Relaxed structures from a DFT study of interstitial O in a stack of amorphous Al2O3 between TaN(001) electrodes with 4.8 more O per nm²

They can include metastable forms and reference structures, such as a clean host or a free molecule. Learned potentials proposed many of the starting structures, and made any amorphous part.

A periodic cell (Al74N65O124Ta65), relaxed in r2SCAN:
328
Lattice="11.2093 0 0 0 11.2093 0 0.498 0.6534 28.3626" pbc="T T T"
N 8.277 6.1 0.028
N 5.529 7.897 0.032
N 9.902 8.796 0
N 0.655 0.121 0.087
Ta 2.853 0.533 0.11
N 9.168 1.919 0.132
N 2.347 2.727 0.11
N 6.635 3.63 0.101
N 10.81 4.483 0.081
N 3.876 5.318 0.08
Ta 7.712 8.317 0.101
Ta 0.944 9.106 0.11
N 3.103 9.601 0.111
Ta 5.273 10.113 0.121
N 7.48 10.559 0.104
Ta 9.676 10.935 0.203
N 5.944 5.79 2.024
Ta 1.279 7.175 2.008
Ta 4.888 0.866 2.124
N 0.287 2.312 2.103
N 4.55 3.086 2.061
N 1.708 4.985 2.097
Ta 0.348 0.192 2.2
N 2.645 0.603 2.248
N 7.048 1.478 2.219
Ta 8.132 6.208 2.218
N 10.357 6.59 2.243
N 3.529 7.404 2.2
Ta 5.804 7.912 2.156
Ta 10.077 8.819 2.165
Ta 7.229 10.415 2.226
Ta 9.292 1.86 2.305
Ta 2.401 2.861 2.309
Ta 6.55 3.756 2.295
N 8.71 4.035 2.274
Ta 10.88 4.333 2.282
Ta 3.857 5.209 2.269
Ta 2.999 9.507 2.297
N 7.98 8.367 2.395
N 0.912 9.328 2.418
N 5.103 9.913 2.437
N 9.4 10.892 2.418
N 1.34 6.938 4.233
Ta 2.695 0.713 4.339
Ta 11.185 2.229 4.309
Ta 4.26 3.168 4.297
Ta 1.854 4.813 4.341
Ta 6.203 5.709 4.268
N 4.806 0.99 4.436
N 6.444 3.466 4.441
N 10.784 4.436 4.402
Ta 3.38 7.561 4.439
N 5.562 7.828 4.402
N 7.549 10.453 4.392
Ta 6.926 1.281 4.478
N 8.978 1.997 4.451
N 4.001 5.404 4.459
N 8.332 6.326 4.467
N 9.966 8.794 4.454
N 3.157 9.779 4.459
N 0.629 11.283 4.452
N 2.091 2.716 4.576
Ta 8.538 4.169 4.585
Ta 10.468 6.646 4.63
Ta 7.681 8.365 4.551
Ta 1.009 9.106 4.613
Ta 5.334 10.025 4.635
Ta 9.668 11.028 4.565
N 4.505 3.093 6.481
N 7.066 1.519 6.574
Ta 9.292 1.698 6.605
N 0.117 2.409 6.575
Ta 6.641 3.745 6.585
Ta 10.85 4.604 6.55
N 1.767 4.957 6.569
Ta 3.915 5.12 6.635
N 6.023 5.803 6.599
Ta 1.246 7.091 6.557
N 3.475 7.384 6.646
Ta 2.891 9.519 6.595
Ta 7.181 10.495 6.58
Ta 0.364 0.181 6.663
N 2.609 0.545 6.66
N 8.818 3.883 6.733
Ta 8.198 6.051 6.671
Ta 5.657 7.957 6.66
Ta 10.106 8.69 6.661
N 9.37 10.729 6.679
Ta 4.856 1.021 6.767
Ta 2.271 2.78 6.782
N 7.855 8.313 6.77
N 4.994 10.049 6.843
N 0.858 9.259 6.917
N 10.288 6.614 6.969
N 1.39 6.934 8.641
Ta 6.779 1.348 8.736
N 9.079 1.836 8.711
N 10.847 4.445 8.698
N 7.299 10.482 8.745
Ta 4.247 3.165 8.762
N 6.409 3.557 8.76
Ta 1.804 4.75 8.803
N 4.038 5.313 8.793
N 9.985 8.767 8.807
N 2.921 9.531 8.798
Ta 9.683 11.041 8.774
Ta 11.307 2.334 8.923
Ta 8.517 3.942 8.894
Ta 3.563 7.441 8.917
N 0.486 11.329 8.861
Ta 2.464 0.625 8.968
N 4.653 0.915 8.956
N 2.17 2.681 9.021
N 8.187 6.171 8.958
N 5.718 7.742 8.963
Ta 5.124 9.879 8.975
Ta 7.723 8.433 9.054
Ta 10.309 6.423 9.269
Ta 6.156 5.574 9.368
Ta 0.837 8.875 9.392
O 6.56 1.341 10.734
O 3.348 7.298 10.733
O 11.285 7.391 10.651
O 11.234 2.346 10.789
O 4.175 2.981 10.831
O 8.427 3.426 10.817
O 8.013 8.825 10.849
O 2.777 0.662 10.886
O 1.747 4.901 10.862
O 4.955 10.227 10.912
O 9.726 11.22 10.854
Al 4.69 1.119 10.98
O 10.163 5.437 11.015
O 0.961 9.628 11.028
O 6.152 5.328 11.156
Al 2.838 3.758 11.776
Al 0.535 5.987 11.84
Al 8.884 9.994 11.836
Al 10.662 1.155 11.933
Al 7.824 1.901 11.904
Al 9.672 4.051 12.102
Al 3.241 6.859 12.424
Al 4.283 9.675 12.456
O 4.45 0.962 12.749
O 9.489 2.271 12.691
Al 6.706 4.653 12.741
O 7.964 11.299 12.696
Al 2.475 0.756 12.789
O 6.606 2.86 12.848
O 3.446 5.118 12.832
O 1.52 7.3 12.76
Al 0.947 9.211 12.774
O 10.155 9.284 12.825
O 2.154 2.585 12.876
O 4.529 7.938 12.917
O 2.642 10.022 12.902
O 0.591 0.344 13.039
O 11.258 4.626 13.044
O 8.432 4.927 13.08
O 7.123 7.235 13.176
Al 5.481 1.918 13.841
Al 6.03 8.35 13.91
Al 8.428 6.454 13.967
O 5.201 9.985 14.005
O 5.736 4.979 14.189
Al 0.682 3.66 14.394
Al 3.974 4.592 14.481
O 10 7.147 14.455
Al 7.979 11.131 14.455
Al 9.928 9.029 14.582
O 7.911 9.288 14.591
O 0.585 9.313 14.678
O 2.704 0.495 14.793
O 4.295 2.802 14.794
O 6.658 1.056 14.877
Al 0.395 11.551 14.908
O 9.73 11.161 14.986
O 0.782 2.072 15.09
O 2.277 4.146 15.184
Al 3.898 10.43 15.188
Al 2.638 2.223 15.471
O 10.609 4.272 15.63
Al 6.044 6.035 15.576
O 3.981 6.12 15.592
O 7.818 6.179 15.574
O 5.799 7.875 15.631
Al 10.749 6.034 15.658
O 1.241 6.545 15.802
O 3.15 8.895 15.791
Al 1.478 8.341 15.878
Al 7.735 8.961 16.37
O 9.62 9.096 16.492
Al 6.343 0.749 16.61
Al 2.559 5.352 16.634
Al 4.25 7.759 16.634
O 4.813 11.047 16.612
O 7.693 10.759 16.701
O 0.362 11.19 16.703
Al 9.698 11.087 16.927
Al 9.707 3.487 17.004
O 8.095 4.1 17.119
O 2.565 1.907 17.244
O 9.906 6.396 17.161
O 9.638 1.744 17.296
O 6.08 5.549 17.276
O 3.987 4.28 17.365
Al 8.072 5.959 17.452
O 0.859 8.412 17.54
O 6.219 2.105 17.574
O 7.58 7.764 17.628
Al 10.345 7.992 17.717
Al 6.478 3.762 17.821
O 1.554 4.336 17.77
Al 1.563 0.541 17.892
O 3.168 6.848 17.887
O 4.963 8.806 17.985
Al 4.31 10.46 18.269
Al 2.992 3.274 18.422
O 2.613 10.476 18.361
O 10.196 3.958 18.698
Al 4.637 5.426 18.69
O 9.621 10.934 18.799
Al 1.852 7.688 18.866
Al 6.355 8.106 18.853
Al 10.022 1.473 19.024
Al 0.516 4.743 19.063
O 0.583 1.343 19.237
O 8.076 5.577 19.276
O 0.601 6.457 19.341
O 9.885 8.254 19.326
O 5.825 4.207 19.404
O 5.588 6.749 19.584
O 3.3 4.689 19.716
O 7.268 9.331 19.658
O 5.112 11.177 19.672
O 3.109 2.033 19.881
Al 9.019 9.698 20.022
Al 9.018 4.306 20.153
O 9.236 2.338 20.381
O 1.574 8.432 20.449
O 0.944 3.818 20.533
Al 6.603 5.528 20.513
Al 1.468 2.119 20.563
Al 11.036 7.646 20.598
Al 6.46 10.525 20.75
Al 4.384 1.177 20.994
O 8.185 10.99 21.089
O 10.069 5.362 21.269
O 7.608 4.27 21.36
Al 3.677 4.377 21.382
O 9.998 9.026 21.496
Al 8.727 1.295 21.715
O 4.973 5.532 21.717
O 5.927 0.676 21.844
O 7.678 6.852 21.818
O 5.88 9.161 21.852
Al 0.607 4.927 21.973
O 3.538 11.073 21.985
O 4.249 2.807 22.068
O 0.595 6.842 22.089
O 1.39 1.452 22.171
Al 1.76 8.204 22.307
O 2.362 4.934 22.541
O 10.161 0.611 22.554
Al 9.076 6.117 22.585
O 3.533 8.164 22.598
O 1.08 9.862 22.671
Al 6.875 8.027 22.824
Al 4.468 9.746 22.798
Al 10.523 10.078 22.751
Al 4.374 6.621 22.946
O 7.724 2.076 22.95
O 11.14 3.574 22.97
Al 7.444 3.804 23.019
Al 2.113 11.235 23.008
Al 11.195 1.865 23.311
Al 6.518 0.791 23.517
O 8.768 4.746 23.696
Al 4.549 3.037 23.826
O 5.831 7.034 23.834
O 9.799 7.16 23.877
O 5.989 4.127 23.957
O 7.806 8.839 24.046
O 5.616 10.346 24.076
O 1.59 7.84 24.331
O 5.147 1.522 24.43
O 3.88 5.718 24.391
O 3.185 10.324 24.368
O 1.078 0.811 24.535
O 2.889 3.168 24.547
Al 10.224 4.096 24.549
Al 2.307 4.907 24.49
O 10.34 9.773 24.499
O 9.994 2.313 24.643
O 0.486 5.249 24.593
Al 11.346 6.946 24.738
O 7.793 11.431 24.684
Al 5.553 5.553 25.057
Al 9.225 8.417 25.091
Al 2.504 8.937 25.347
Al 7.002 9.928 25.28
Al 4.522 11.298 25.331
Al 8.882 1.308 25.523
Al 2.089 1.989 25.565
Al 11.318 10.774 25.566
O 9.542 4.553 26.227
O 10.58 7.557 26.24
O 5.009 4.168 26.323
O 2.28 5.317 26.318
O 6.522 6.318 26.336
O 3.804 8.316 26.325
O 3.306 1.019 26.373
O 8.177 9.089 26.424
O 1.359 9.859 26.366
O 7.751 2.202 26.49
O 0.867 2.813 26.454
O 5.751 10.648 26.465
O 10.105 11.618 26.48
Ta 9.297 4.628 27.995
Ta 4.932 3.856 28.097
Ta 2.256 5.491 28.095
N 1.781 7.582 28.135
N 5.392 1.741 28.241
Ta 6.681 6.474 28.163
Ta 3.866 8.124 28.215
Ta 7.43 2.08 28.307
Ta 0.563 2.928 28.306
Ta 10.893 7.433 28.282

A periodic cell (Al74N65O124Ta65), relaxed in r2SCAN:
328
Lattice="11.2093 0 0 0 11.2093 0 0.498 0.6534 28.3626" pbc="T T T"
N 8.284 6.128 0.021
N 5.532 7.919 0.025
N 9.909 8.82 0.007
N 0.656 0.147 0.099
Ta 2.861 0.552 0.114
N 9.179 1.94 0.138
N 2.35 2.757 0.11
N 6.65 3.656 0.097
N 10.818 4.509 0.085
N 3.875 5.351 0.084
Ta 7.713 8.354 0.095
Ta 0.952 9.129 0.114
N 3.112 9.621 0.096
Ta 5.282 10.129 0.119
N 7.492 10.589 0.097
Ta 9.684 10.956 0.207
N 4.558 3.114 2.045
N 5.944 5.819 2.021
Ta 1.29 7.2 2.012
Ta 4.892 0.899 2.132
N 0.293 2.34 2.103
N 1.72 5.011 2.115
Ta 0.361 0.217 2.216
N 2.649 0.64 2.241
N 7.056 1.51 2.217
Ta 8.127 6.228 2.213
N 10.365 6.623 2.234
N 3.53 7.457 2.235
Ta 5.806 7.937 2.155
Ta 10.101 8.854 2.173
Ta 7.238 10.449 2.223
Ta 9.302 1.898 2.313
Ta 2.404 2.887 2.308
Ta 6.561 3.786 2.292
N 8.72 4.068 2.27
Ta 10.894 4.371 2.285
Ta 3.866 5.241 2.286
Ta 3.023 9.569 2.277
N 7.995 8.395 2.373
N 0.942 9.352 2.426
N 5.118 9.942 2.438
N 9.408 10.928 2.414
Ta 2.675 0.74 4.33
Ta 11.199 2.28 4.318
Ta 4.265 3.217 4.272
Ta 6.215 5.745 4.274
N 1.37 6.977 4.253
N 6.446 3.495 4.429
N 10.802 4.491 4.4
Ta 1.878 4.861 4.378
N 8.361 6.359 4.401
N 5.581 7.864 4.4
N 3.174 9.816 4.438
N 7.566 10.478 4.384
N 0.616 0.103 4.494
N 4.791 1.034 4.451
Ta 6.926 1.307 4.471
N 8.977 2.037 4.463
N 4.021 5.449 4.471
Ta 3.41 7.597 4.505
Ta 7.693 8.387 4.518
N 9.99 8.849 4.453
N 2.104 2.752 4.584
Ta 8.569 4.194 4.592
Ta 10.482 6.701 4.621
Ta 1.047 9.128 4.624
Ta 5.349 10.07 4.631
Ta 9.666 11.095 4.561
N 4.503 3.133 6.464
Ta 10.767 4.616 6.549
N 2.619 0.587 6.649
N 7.062 1.545 6.584
Ta 9.27 1.773 6.631
N 0.124 2.49 6.566
Ta 6.642 3.762 6.55
N 1.744 4.983 6.603
Ta 3.938 5.161 6.642
N 6.061 5.823 6.592
Ta 8.232 6.128 6.595
Ta 1.22 7.113 6.587
Ta 2.935 9.545 6.577
Ta 7.195 10.52 6.567
Ta 0.358 0.282 6.715
N 3.461 7.389 6.698
Ta 5.643 7.985 6.661
N 7.848 8.358 6.742
Ta 10.081 8.686 6.657
N 9.397 10.779 6.676
Ta 4.861 1.078 6.798
Ta 2.293 2.825 6.785
N 5.021 10.103 6.842
N 8.76 3.966 6.884
N 10.305 6.634 6.946
N 0.85 9.322 6.854
N 9.074 1.883 8.731
N 10.924 4.481 8.662
N 7.3 10.511 8.74
Ta 6.764 1.393 8.765
Ta 4.275 3.184 8.763
N 6.489 3.617 8.754
Ta 1.816 4.816 8.813
N 4.072 5.342 8.793
N 8.156 6.212 8.838
N 1.277 7.02 8.763
N 9.969 8.738 8.825
N 2.982 9.608 8.778
Ta 9.667 11.053 8.786
Ta 2.451 0.699 8.939
Ta 11.299 2.318 8.9
Ta 3.529 7.476 8.937
N 5.696 7.768 8.946
N 0.481 11.313 8.931
N 4.631 0.934 8.97
N 2.166 2.765 9.023
Ta 7.73 8.45 9.044
Ta 5.14 9.911 8.975
Ta 8.613 3.979 9.184
Ta 0.912 9.087 9.16
Ta 6.176 5.615 9.393
Ta 10.302 6.451 9.354
O 9.594 5.002 10.621
O 6.492 1.254 10.761
O 11.158 2.369 10.797
O 4.185 2.973 10.848
O 3.401 7.272 10.752
O 7.986 8.799 10.849
O 2.736 0.687 10.883
O 8.267 3.151 10.929
O 1.759 4.894 10.895
O 0.918 9.285 10.941
O 4.931 10.218 10.912
O 9.696 11.192 10.874
Al 4.648 1.096 10.98
O 10.882 6.939 11.043
O 6.164 5.32 11.182
Al 2.853 3.728 11.774
Al 8.881 9.94 11.842
Al 10.642 1.135 11.925
Al 7.753 1.742 11.973
Al 0.717 5.932 12.007
Al 9.589 3.907 12.1
Al 3.348 6.842 12.44
Al 4.286 9.674 12.468
Al 6.69 4.56 12.743
Al 0.952 9.15 12.74
O 7.922 11.207 12.726
Al 2.441 0.727 12.762
O 4.391 0.928 12.757
O 9.471 2.174 12.775
O 3.457 5.086 12.842
O 1.629 7.268 12.816
O 10.162 9.248 12.824
O 2.615 9.988 12.832
O 2.091 2.595 12.885
O 6.561 2.776 12.891
O 4.595 7.946 12.924
O 0.587 0.298 13
O 11.184 4.584 12.954
O 8.413 4.857 13.086
O 7.146 7.214 13.181
Al 5.435 1.852 13.871
Al 6.091 8.366 13.924
Al 8.437 6.401 13.951
O 5.184 9.986 14.03
O 5.733 4.928 14.195
Al 0.682 3.586 14.31
O 10.011 7.101 14.446
Al 3.97 4.55 14.498
Al 7.967 11.083 14.495
Al 9.938 8.989 14.578
O 7.878 9.243 14.593
O 0.595 9.282 14.664
O 2.664 0.442 14.794
O 4.258 2.752 14.811
O 6.64 1.012 14.893
Al 0.413 11.485 14.892
O 9.733 11.092 14.98
O 0.76 2.022 15.073
O 2.249 4.119 15.16
Al 3.891 10.409 15.218
Al 2.601 2.184 15.477
O 10.613 4.233 15.577
Al 6.049 6.01 15.56
O 3.977 6.097 15.579
O 7.825 6.16 15.568
O 5.81 7.855 15.639
Al 10.751 5.992 15.656
O 1.238 6.516 15.794
O 3.15 8.868 15.794
Al 1.478 8.31 15.872
Al 7.727 8.903 16.371
O 9.615 9.043 16.482
Al 6.342 0.713 16.628
Al 2.542 5.327 16.62
Al 4.253 7.732 16.632
O 4.799 11.035 16.635
O 7.693 10.716 16.682
O 0.364 11.146 16.697
Al 9.709 11.049 16.921
Al 9.72 3.453 16.972
O 8.107 4.069 17.096
O 2.541 1.878 17.245
O 9.912 6.349 17.161
O 9.643 1.71 17.273
O 3.966 4.253 17.344
O 6.08 5.505 17.259
Al 8.074 5.922 17.443
O 0.857 8.38 17.533
O 6.244 2.071 17.59
O 7.583 7.723 17.642
Al 10.345 7.949 17.716
Al 6.502 3.73 17.822
O 1.539 4.316 17.76
Al 1.551 0.506 17.898
O 3.166 6.823 17.877
O 4.963 8.783 17.986
Al 4.302 10.431 18.285
Al 2.978 3.253 18.416
O 2.604 10.443 18.367
O 10.194 3.917 18.682
Al 4.637 5.391 18.669
O 9.616 10.915 18.788
Al 1.853 7.664 18.862
Al 6.354 8.082 18.858
Al 10.014 1.46 19.009
Al 0.504 4.723 19.056
O 0.573 1.316 19.237
O 8.07 5.532 19.262
O 0.597 6.437 19.335
O 9.883 8.233 19.321
O 5.82 4.175 19.393
O 5.587 6.716 19.568
O 3.3 4.666 19.703
O 7.265 9.316 19.653
O 5.108 11.159 19.675
O 3.103 2.013 19.875
Al 9.018 9.682 20.016
Al 9.016 4.277 20.151
O 9.226 2.321 20.371
O 1.577 8.412 20.443
O 0.94 3.801 20.525
Al 6.594 5.496 20.503
Al 1.463 2.1 20.559
Al 11.039 7.636 20.593
Al 6.46 10.512 20.75
Al 4.383 1.168 20.996
O 8.186 10.976 21.083
O 10.068 5.342 21.259
O 7.603 4.255 21.358
Al 3.673 4.367 21.374
O 10.005 9.022 21.487
Al 8.722 1.282 21.712
O 4.973 5.518 21.706
O 5.931 0.67 21.839
O 7.688 6.848 21.811
O 5.881 9.152 21.853
Al 0.607 4.916 21.965
O 3.541 11.066 21.985
O 4.246 2.8 22.063
O 0.588 6.832 22.085
O 1.39 1.442 22.169
Al 1.759 8.192 22.309
O 10.161 0.607 22.548
O 2.362 4.932 22.529
Al 9.085 6.113 22.58
O 3.534 8.155 22.593
O 1.082 9.855 22.664
Al 10.526 10.073 22.745
Al 6.883 8.018 22.822
Al 4.468 9.737 22.801
O 7.725 2.071 22.946
Al 4.38 6.612 22.937
O 11.145 3.569 22.968
Al 7.445 3.8 23.022
Al 2.114 11.228 23.009
Al 11.195 1.86 23.309
Al 6.516 0.79 23.515
O 8.773 4.742 23.69
Al 4.548 3.038 23.822
O 5.837 7.025 23.825
O 9.802 7.159 23.876
O 5.99 4.124 23.957
O 7.807 8.838 24.046
O 5.616 10.345 24.075
O 1.589 7.839 24.328
O 5.143 1.522 24.423
O 3.882 5.715 24.381
O 3.184 10.321 24.366
O 1.078 0.812 24.534
O 2.889 3.173 24.545
Al 10.228 4.094 24.548
Al 2.307 4.911 24.488
O 10.341 9.778 24.494
O 9.994 2.312 24.64
O 0.489 5.248 24.59
Al 11.345 6.944 24.745
O 7.793 11.435 24.683
Al 5.554 5.553 25.063
Al 9.229 8.419 25.092
Al 2.499 8.939 25.349
Al 7.004 9.932 25.278
Al 4.52 11.301 25.332
Al 8.881 1.312 25.526
Al 2.089 1.994 25.564
Al 11.315 10.778 25.567
O 9.551 4.563 26.223
O 10.581 7.569 26.239
O 5.012 4.189 26.329
O 2.283 5.343 26.314
O 6.52 6.338 26.334
O 3.804 8.325 26.323
O 3.307 1.028 26.37
O 8.184 9.106 26.42
O 1.358 9.868 26.367
O 7.756 2.22 26.487
O 0.872 2.825 26.454
O 5.758 10.661 26.463
O 10.108 11.628 26.483
Ta 9.303 4.649 27.992
Ta 4.933 3.888 28.109
Ta 2.267 5.514 28.09
N 1.786 7.605 28.139
N 5.399 1.764 28.248
Ta 6.694 6.496 28.162
Ta 3.87 8.147 28.214
Ta 7.436 2.109 28.306
Ta 0.572 2.963 28.306
Ta 10.899 7.457 28.293

A periodic cell (Al74N65O124Ta65), relaxed in r2SCAN:
328
Lattice="11.2093 0 0 0 11.2093 0 0.498 0.6534 28.3626" pbc="T T T"
N 8.277 6.1 0.029
N 5.528 7.898 0.032
N 9.901 8.796 0.001
N 0.655 0.121 0.088
Ta 2.853 0.533 0.111
N 9.168 1.919 0.133
N 2.347 2.727 0.111
N 6.635 3.63 0.102
N 10.81 4.483 0.082
N 3.875 5.319 0.08
Ta 7.712 8.317 0.101
Ta 0.943 9.106 0.11
N 3.102 9.601 0.111
Ta 5.273 10.113 0.122
N 7.48 10.559 0.105
Ta 9.676 10.935 0.204
N 5.944 5.79 2.024
Ta 1.279 7.175 2.008
Ta 4.887 0.865 2.125
N 0.286 2.313 2.104
N 4.549 3.086 2.061
N 1.708 4.985 2.098
Ta 0.348 0.192 2.201
N 2.644 0.604 2.248
N 7.048 1.478 2.219
Ta 8.131 6.208 2.218
N 10.357 6.59 2.243
N 3.528 7.405 2.202
Ta 5.804 7.911 2.157
Ta 10.078 8.819 2.165
Ta 7.229 10.415 2.227
Ta 9.291 1.86 2.306
Ta 2.4 2.862 2.31
Ta 6.549 3.756 2.295
N 8.71 4.035 2.275
Ta 10.88 4.334 2.282
Ta 3.856 5.209 2.27
Ta 2.999 9.508 2.297
N 7.98 8.367 2.396
N 0.913 9.328 2.419
N 5.103 9.913 2.437
N 9.4 10.892 2.419
N 1.34 6.939 4.234
Ta 2.695 0.712 4.339
Ta 11.185 2.229 4.309
Ta 4.26 3.168 4.297
Ta 1.854 4.814 4.341
Ta 6.203 5.709 4.269
N 4.806 0.991 4.437
N 6.444 3.466 4.441
N 10.784 4.436 4.403
Ta 3.38 7.561 4.442
N 5.562 7.828 4.403
N 7.549 10.454 4.393
Ta 6.925 1.281 4.478
N 8.978 1.998 4.452
N 4.001 5.404 4.46
N 8.332 6.327 4.467
N 9.967 8.795 4.454
N 3.157 9.779 4.459
N 0.629 11.282 4.453
N 2.091 2.716 4.576
Ta 8.538 4.169 4.586
Ta 10.469 6.646 4.631
Ta 7.681 8.365 4.552
Ta 1.01 9.106 4.613
Ta 5.334 10.025 4.636
Ta 9.668 11.028 4.565
N 4.505 3.094 6.481
N 7.065 1.518 6.575
Ta 9.292 1.698 6.605
N 0.117 2.409 6.575
Ta 6.641 3.744 6.586
Ta 10.849 4.604 6.551
N 1.766 4.957 6.569
Ta 3.914 5.12 6.636
N 6.024 5.803 6.6
Ta 1.246 7.091 6.558
N 3.475 7.384 6.648
Ta 2.891 9.52 6.595
Ta 7.181 10.495 6.581
Ta 0.364 0.182 6.664
N 2.608 0.545 6.661
N 8.818 3.883 6.734
Ta 8.198 6.051 6.671
Ta 5.657 7.957 6.661
Ta 10.105 8.69 6.662
N 9.37 10.729 6.68
Ta 4.855 1.022 6.768
Ta 2.271 2.781 6.782
N 7.855 8.313 6.771
N 4.994 10.05 6.844
N 0.858 9.259 6.918
N 10.288 6.614 6.97
N 1.389 6.934 8.643
Ta 6.779 1.349 8.737
N 9.079 1.836 8.711
N 10.846 4.445 8.699
N 7.298 10.482 8.746
Ta 4.248 3.165 8.762
N 6.409 3.557 8.76
Ta 1.804 4.75 8.803
N 4.038 5.313 8.793
N 9.984 8.768 8.808
N 2.921 9.531 8.799
Ta 9.683 11.041 8.774
Ta 11.307 2.334 8.924
Ta 8.517 3.943 8.895
Ta 3.563 7.441 8.918
N 0.486 11.329 8.862
Ta 2.463 0.626 8.969
N 4.652 0.915 8.958
N 2.171 2.681 9.021
N 8.188 6.172 8.959
N 5.718 7.742 8.963
Ta 5.123 9.879 8.975
Ta 7.724 8.434 9.056
Ta 10.309 6.424 9.27
Ta 6.157 5.574 9.368
Ta 0.837 8.876 9.392
O 6.56 1.341 10.735
O 3.35 7.299 10.734
O 11.285 7.392 10.652
O 11.234 2.346 10.789
O 4.175 2.982 10.832
O 8.428 3.426 10.817
O 2.776 0.663 10.887
O 1.748 4.902 10.862
O 8.012 8.826 10.851
O 4.954 10.227 10.912
O 9.726 11.22 10.854
Al 4.69 1.119 10.981
O 10.164 5.437 11.015
O 0.962 9.629 11.028
O 6.152 5.328 11.156
Al 2.839 3.759 11.777
Al 0.536 5.988 11.84
Al 8.884 9.995 11.838
Al 10.662 1.156 11.934
Al 7.825 1.902 11.906
Al 9.674 4.051 12.103
Al 3.243 6.858 12.425
Al 4.283 9.674 12.457
O 4.449 0.964 12.75
O 9.49 2.271 12.691
Al 6.707 4.655 12.741
O 7.965 11.299 12.699
Al 2.475 0.757 12.79
O 6.606 2.862 12.848
O 3.448 5.117 12.834
O 1.522 7.3 12.761
Al 0.947 9.21 12.774
O 10.156 9.283 12.824
O 2.152 2.588 12.878
O 4.531 7.937 12.919
O 2.643 10.022 12.903
O 0.591 0.345 13.039
O 11.26 4.626 13.044
O 8.434 4.925 13.081
O 7.12 7.227 13.176
Al 5.482 1.92 13.84
Al 6.035 8.351 13.909
Al 8.43 6.453 13.968
O 5.202 9.986 14.004
O 5.738 4.977 14.192
Al 0.686 3.659 14.39
Al 3.976 4.592 14.482
O 10.002 7.145 14.453
Al 7.976 11.129 14.458
Al 9.929 9.028 14.581
O 7.909 9.283 14.585
O 0.586 9.312 14.678
O 2.705 0.496 14.793
O 4.296 2.801 14.795
Al 0.394 0.342 14.908
O 6.657 1.057 14.876
O 9.73 11.158 14.986
O 0.783 2.072 15.092
O 2.279 4.147 15.185
Al 3.899 10.43 15.187
Al 2.639 2.222 15.473
O 10.612 4.271 15.628
Al 6.044 6.036 15.576
O 3.985 6.123 15.592
O 7.819 6.184 15.575
O 5.805 7.88 15.634
Al 10.752 6.032 15.657
O 1.243 6.545 15.802
O 3.151 8.896 15.79
Al 1.478 8.341 15.878
Al 7.727 8.951 16.364
O 9.617 9.093 16.488
Al 6.342 0.747 16.608
Al 2.559 5.354 16.634
Al 4.251 7.761 16.635
O 4.812 11.047 16.613
O 7.69 10.754 16.692
O 0.361 11.188 16.702
Al 9.697 11.083 16.926
Al 9.71 3.485 17.001
O 8.097 4.1 17.116
O 2.565 1.906 17.245
O 9.908 6.394 17.16
O 9.637 1.741 17.293
O 6.082 5.547 17.276
O 3.986 4.28 17.364
Al 8.074 5.958 17.452
O 0.857 8.411 17.54
O 6.223 2.103 17.574
O 7.582 7.762 17.631
Al 10.343 7.992 17.715
Al 6.483 3.76 17.821
O 1.554 4.337 17.77
Al 1.563 0.54 17.892
O 3.167 6.849 17.885
O 4.964 8.806 17.986
Al 4.31 10.46 18.27
Al 2.991 3.274 18.422
O 2.612 10.475 18.36
O 10.196 3.954 18.697
Al 4.64 5.423 18.689
O 9.618 10.934 18.797
Al 1.851 7.688 18.866
Al 6.356 8.105 18.854
Al 10.021 1.472 19.021
Al 0.515 4.743 19.062
O 0.581 1.341 19.237
O 8.077 5.573 19.275
O 0.601 6.456 19.341
O 9.886 8.254 19.325
O 5.827 4.204 19.403
O 5.589 6.747 19.584
O 3.302 4.688 19.715
O 7.268 9.331 19.659
O 5.112 11.177 19.672
O 3.108 2.032 19.881
Al 9.018 9.697 20.021
Al 9.019 4.303 20.153
O 9.236 2.337 20.38
O 1.574 8.432 20.448
O 0.944 3.818 20.532
Al 6.603 5.525 20.513
Al 1.467 2.117 20.562
Al 11.037 7.646 20.597
Al 6.459 10.524 20.75
Al 4.384 1.177 20.995
O 8.185 10.99 21.089
O 10.07 5.359 21.269
O 7.608 4.269 21.36
Al 3.677 4.377 21.382
O 9.998 9.027 21.495
Al 8.727 1.294 21.715
O 4.973 5.531 21.717
O 5.926 0.676 21.844
O 7.679 6.852 21.818
O 5.88 9.161 21.852
Al 0.607 4.926 21.972
O 3.538 11.073 21.985
O 4.249 2.807 22.068
O 0.594 6.842 22.089
O 1.39 1.451 22.171
Al 1.759 8.203 22.308
O 2.362 4.935 22.54
O 10.161 0.611 22.554
Al 9.077 6.116 22.585
O 3.533 8.163 22.598
O 1.08 9.861 22.671
Al 6.876 8.026 22.824
Al 4.468 9.745 22.798
Al 10.523 10.077 22.751
Al 4.374 6.62 22.946
O 7.725 2.076 22.95
O 11.141 3.574 22.97
Al 7.444 3.804 23.02
Al 2.113 11.234 23.008
Al 11.195 1.865 23.311
Al 6.517 0.791 23.517
O 8.768 4.745 23.696
Al 4.549 3.036 23.826
O 5.832 7.033 23.834
O 9.799 7.16 23.878
O 5.989 4.126 23.957
O 7.806 8.839 24.046
O 5.616 10.345 24.076
O 1.59 7.839 24.331
O 5.146 1.522 24.43
O 3.88 5.718 24.391
O 3.185 10.323 24.368
O 1.078 0.811 24.535
O 2.889 3.168 24.547
Al 10.224 4.096 24.549
Al 2.306 4.907 24.491
O 10.34 9.773 24.499
O 9.994 2.313 24.643
O 0.486 5.248 24.594
Al 11.346 6.945 24.739
O 7.793 11.43 24.684
Al 5.553 5.552 25.058
Al 9.224 8.417 25.091
Al 2.504 8.937 25.348
Al 7.002 9.928 25.281
Al 4.522 11.298 25.331
Al 8.882 1.308 25.524
Al 2.089 1.989 25.565
Al 11.317 10.774 25.567
O 9.542 4.553 26.227
O 10.579 7.557 26.24
O 5.009 4.169 26.324
O 2.281 5.317 26.318
O 6.521 6.319 26.336
O 3.803 8.315 26.325
O 3.306 1.02 26.373
O 8.176 9.089 26.425
O 1.358 9.859 26.366
O 7.751 2.202 26.49
O 0.867 2.813 26.454
O 5.751 10.648 26.466
O 10.105 11.618 26.48
Ta 9.296 4.628 27.996
Ta 4.932 3.856 28.098
Ta 2.256 5.491 28.095
N 1.781 7.582 28.135
N 5.392 1.742 28.242
Ta 6.681 6.475 28.163
Ta 3.866 8.124 28.216
Ta 7.43 2.08 28.307
Ta 0.563 2.927 28.306
Ta 10.893 7.433 28.282
